Relaxed structures from a DFT study of CH3C(CH3)O adsorbed on W(110)

They can include metastable forms and reference structures, such as a clean host or a free molecule. Learned potentials proposed many of the starting structures, and made any amorphous part.

A slab (C3H6OW64), relaxed in rev-vdW-DF2 with the first 32 atoms held:
74
Lattice="10.9878 0 0 -3.6626 10.3594 0 0 0 25" pbc="T T F"
W 0 0 6
W 2.747 0 6
W 5.494 0 6
W 8.241 0 6
W -0.916 2.59 6
W 1.831 2.59 6
W 4.578 2.59 6
W 7.325 2.59 6
W -1.831 5.18 6
W 0.916 5.18 6
W 3.663 5.18 6
W 6.41 5.18 6
W -2.747 7.769 6
W 0 7.769 6
W 2.747 7.769 6
W 5.494 7.769 6
W 0.916 1.295 8.243
W 3.663 1.295 8.243
W 6.41 1.295 8.243
W 9.156 1.295 8.243
W 0 3.885 8.243
W 2.747 3.885 8.243
W 5.494 3.885 8.243
W 8.241 3.885 8.243
W -0.916 6.475 8.243
W 1.831 6.475 8.243
W 4.578 6.475 8.243
W 7.325 6.475 8.243
W -1.831 9.064 8.243
W 0.916 9.064 8.243
W 3.663 9.064 8.243
W 6.41 9.064 8.243
W 8.255 0.004 10.475
W 1.835 2.587 10.489
W 4.577 2.587 10.482
W 7.325 2.588 10.491
W 10.072 2.587 10.495
W -1.83 5.181 10.488
W 0.909 5.165 10.466
W 3.653 5.185 10.496
W 6.406 5.182 10.486
W -2.743 7.77 10.484
W 0.018 7.763 10.503
W 2.753 7.774 10.5
W 5.493 7.772 10.496
W -3.661 10.357 10.49
W -0.914 10.357 10.481
W 1.836 10.354 10.5
W 6.414 1.315 12.642
W 0.006 3.881 12.645
W 2.747 3.878 12.648
W -0.915 6.465 12.649
W 0.919 1.287 12.658
W 3.676 1.285 12.658
W 9.158 1.287 12.656
W 5.492 3.872 12.659
W 8.25 3.881 12.657
W 4.652 6.428 12.668
W 7.341 6.478 12.657
W -1.819 9.059 12.654
W 0.862 9.107 12.684
W 3.692 9.055 12.696
W 6.399 9.068 12.657
W 1.832 6.431 12.765
O 2.252 8.359 14.105
C 2.169 7.044 14.84
H 4.385 6.825 14.852
H 0.098 7.452 15.369
C 3.487 6.778 15.524
C 1.031 7.102 15.835
H 3.477 5.776 15.973
H 0.851 6.093 16.233
H 3.697 7.532 16.308
H 1.276 7.774 16.68

A slab (C3H6OW64), relaxed in rev-vdW-DF2 with the first 32 atoms held:
74
Lattice="10.9878 0 0 -3.6626 10.3594 0 0 0 25" pbc="T T F"
W 0 0 6
W 2.747 0 6
W 5.494 0 6
W 8.241 0 6
W -0.916 2.59 6
W 1.831 2.59 6
W 4.578 2.59 6
W 7.325 2.59 6
W -1.831 5.18 6
W 0.916 5.18 6
W 3.663 5.18 6
W 6.41 5.18 6
W -2.747 7.769 6
W 0 7.769 6
W 2.747 7.769 6
W 5.494 7.769 6
W 0.916 1.295 8.243
W 3.663 1.295 8.243
W 6.41 1.295 8.243
W 9.156 1.295 8.243
W 0 3.885 8.243
W 2.747 3.885 8.243
W 5.494 3.885 8.243
W 8.241 3.885 8.243
W -0.916 6.475 8.243
W 1.831 6.475 8.243
W 4.578 6.475 8.243
W 7.325 6.475 8.243
W -1.831 9.064 8.243
W 0.916 9.064 8.243
W 3.663 9.064 8.243
W 6.41 9.064 8.243
W 8.254 0.001 10.479
W -0.913 2.591 10.49
W 1.833 2.589 10.493
W 4.58 2.587 10.486
W 7.321 2.589 10.487
W -1.831 5.179 10.49
W 0.916 5.177 10.491
W 3.668 5.168 10.477
W 6.406 5.18 10.491
W -2.748 7.773 10.491
W 0 7.774 10.487
W 2.751 7.756 10.479
W 5.482 7.778 10.513
W -3.649 10.358 10.477
W -0.912 10.358 10.486
W 1.839 10.354 10.49
W 9.161 1.303 12.63
W 1.826 6.468 12.631
W 0.918 1.281 12.651
W 3.664 1.294 12.655
W 6.407 1.305 12.65
W 0.01 3.878 12.661
W 2.76 3.888 12.651
W 5.497 3.903 12.661
W 8.248 3.88 12.664
W 4.599 6.449 12.696
W 7.391 6.428 12.653
W -0.909 6.47 12.665
W -1.847 9.056 12.661
W 0.906 9.063 12.651
W 3.607 9.104 12.735
W 6.441 9.053 12.696
O 4.976 8.135 14.101
C 3.94 8.871 14.903
H 8.991 0.168 15.164
H 2.833 7.014 15.167
C 3.147 7.901 15.745
C 4.594 9.94 15.743
H 7.49 0.278 16.113
H 2.237 8.396 16.115
H 3.736 7.557 16.615
H 5.114 9.498 16.614

A slab (C3H6OW64), relaxed in rev-vdW-DF2 with the first 32 atoms held:
74
Lattice="10.9878 0 0 -3.6626 10.3594 0 0 0 25" pbc="T T F"
W 0 0 6
W 2.747 0 6
W 5.494 0 6
W 8.241 0 6
W -0.916 2.59 6
W 1.831 2.59 6
W 4.578 2.59 6
W 7.325 2.59 6
W -1.831 5.18 6
W 0.916 5.18 6
W 3.663 5.18 6
W 6.41 5.18 6
W -2.747 7.769 6
W 0 7.769 6
W 2.747 7.769 6
W 5.494 7.769 6
W 0.916 1.295 8.243
W 3.663 1.295 8.243
W 6.41 1.295 8.243
W 9.156 1.295 8.243
W 0 3.885 8.243
W 2.747 3.885 8.243
W 5.494 3.885 8.243
W 8.241 3.885 8.243
W -0.916 6.475 8.243
W 1.831 6.475 8.243
W 4.578 6.475 8.243
W 7.325 6.475 8.243
W -1.831 9.064 8.243
W 0.916 9.064 8.243
W 3.663 9.064 8.243
W 6.41 9.064 8.243
W 2.751 0.001 10.481
W 10.975 0.007 10.5
W -0.906 2.61 10.468
W 1.843 2.589 10.482
W 4.598 2.58 10.494
W 7.334 2.579 10.504
W -1.835 5.19 10.484
W 0.913 5.176 10.493
W 3.669 5.173 10.491
W 6.409 5.178 10.485
W 2.733 7.741 10.454
W -0.01 7.768 10.486
W 5.484 7.777 10.505
W 8.221 7.784 10.493
W 1.845 10.352 10.502
W 4.585 10.356 10.517
W 0.964 1.321 12.641
W 0.013 3.911 12.636
W 8.242 3.924 12.628
W 1.83 6.462 12.65
W 4.568 6.458 12.646
W 7.308 6.487 12.644
W 0.869 9.034 12.638
W 3.697 1.268 12.658
W 6.409 1.265 12.723
W 9.26 1.372 12.708
W 2.762 3.875 12.662
W 5.518 3.858 12.661
W -0.925 6.479 12.66
W 3.588 8.971 12.667
W -1.855 9.089 12.655
W 6.399 9.09 12.761
O 3.727 10.312 14.265
C 8.833 0.031 14.524
H 9.081 2.277 14.646
H 6.31 8.416 14.776
C 9.099 1.331 15.278
C 5.678 9.19 15.322
H 4.825 8.604 15.695
H 10.077 1.318 15.77
H 8.28 1.503 15.998
H 6.314 9.513 16.157

A slab (C3H6OW64), relaxed in rev-vdW-DF2 with the first 32 atoms held:
74
Lattice="10.9878 0 0 -3.6626 10.3594 0 0 0 25" pbc="T T F"
W 0 0 6
W 2.747 0 6
W 5.494 0 6
W 8.241 0 6
W -0.916 2.59 6
W 1.831 2.59 6
W 4.578 2.59 6
W 7.325 2.59 6
W -1.831 5.18 6
W 0.916 5.18 6
W 3.663 5.18 6
W 6.41 5.18 6
W -2.747 7.769 6
W 0 7.769 6
W 2.747 7.769 6
W 5.494 7.769 6
W 0.916 1.295 8.243
W 3.663 1.295 8.243
W 6.41 1.295 8.243
W 9.156 1.295 8.243
W 0 3.885 8.243
W 2.747 3.885 8.243
W 5.494 3.885 8.243
W 8.241 3.885 8.243
W -0.916 6.475 8.243
W 1.831 6.475 8.243
W 4.578 6.475 8.243
W 7.325 6.475 8.243
W -1.831 9.064 8.243
W 0.916 9.064 8.243
W 3.663 9.064 8.243
W 6.41 9.064 8.243
W 0.004 0.006 10.493
W 5.495 -0.001 10.481
W 8.238 0.002 10.487
W 1.829 2.591 10.491
W 4.58 2.587 10.487
W 7.315 2.597 10.483
W 10.068 2.591 10.489
W 0.917 5.178 10.487
W 3.67 5.175 10.501
W 6.388 5.199 10.503
W 9.152 5.181 10.479
W -2.742 7.77 10.488
W 0.004 7.768 10.484
W 2.77 7.756 10.498
W 5.5 7.781 10.471
W -0.917 10.356 10.489
W 3.664 1.268 12.64
W 6.389 1.306 12.645
W -0.016 3.882 12.644
W 8.224 3.893 12.641
W 1.802 6.489 12.632
W 7.346 6.49 12.63
W 3.674 9.066 12.643
W 6.407 9.077 12.642
W 0.906 1.285 12.655
W 9.144 1.3 12.655
W 2.712 3.873 12.678
W 5.466 3.876 12.718
W -0.912 6.472 12.652
W -1.831 9.063 12.658
W 0.923 9.067 12.654
W 4.591 6.49 12.875
H 2.428 4.25 14.739
C 4.65 4.698 14.756
O 4.516 6.141 14.764
C 3.377 4.109 15.349
H 6.749 4.866 15.376
H 3.487 3.044 15.587
H 6.021 3.267 15.707
C 5.827 4.35 15.68
H 3.105 4.668 16.264
H 5.567 4.686 16.702
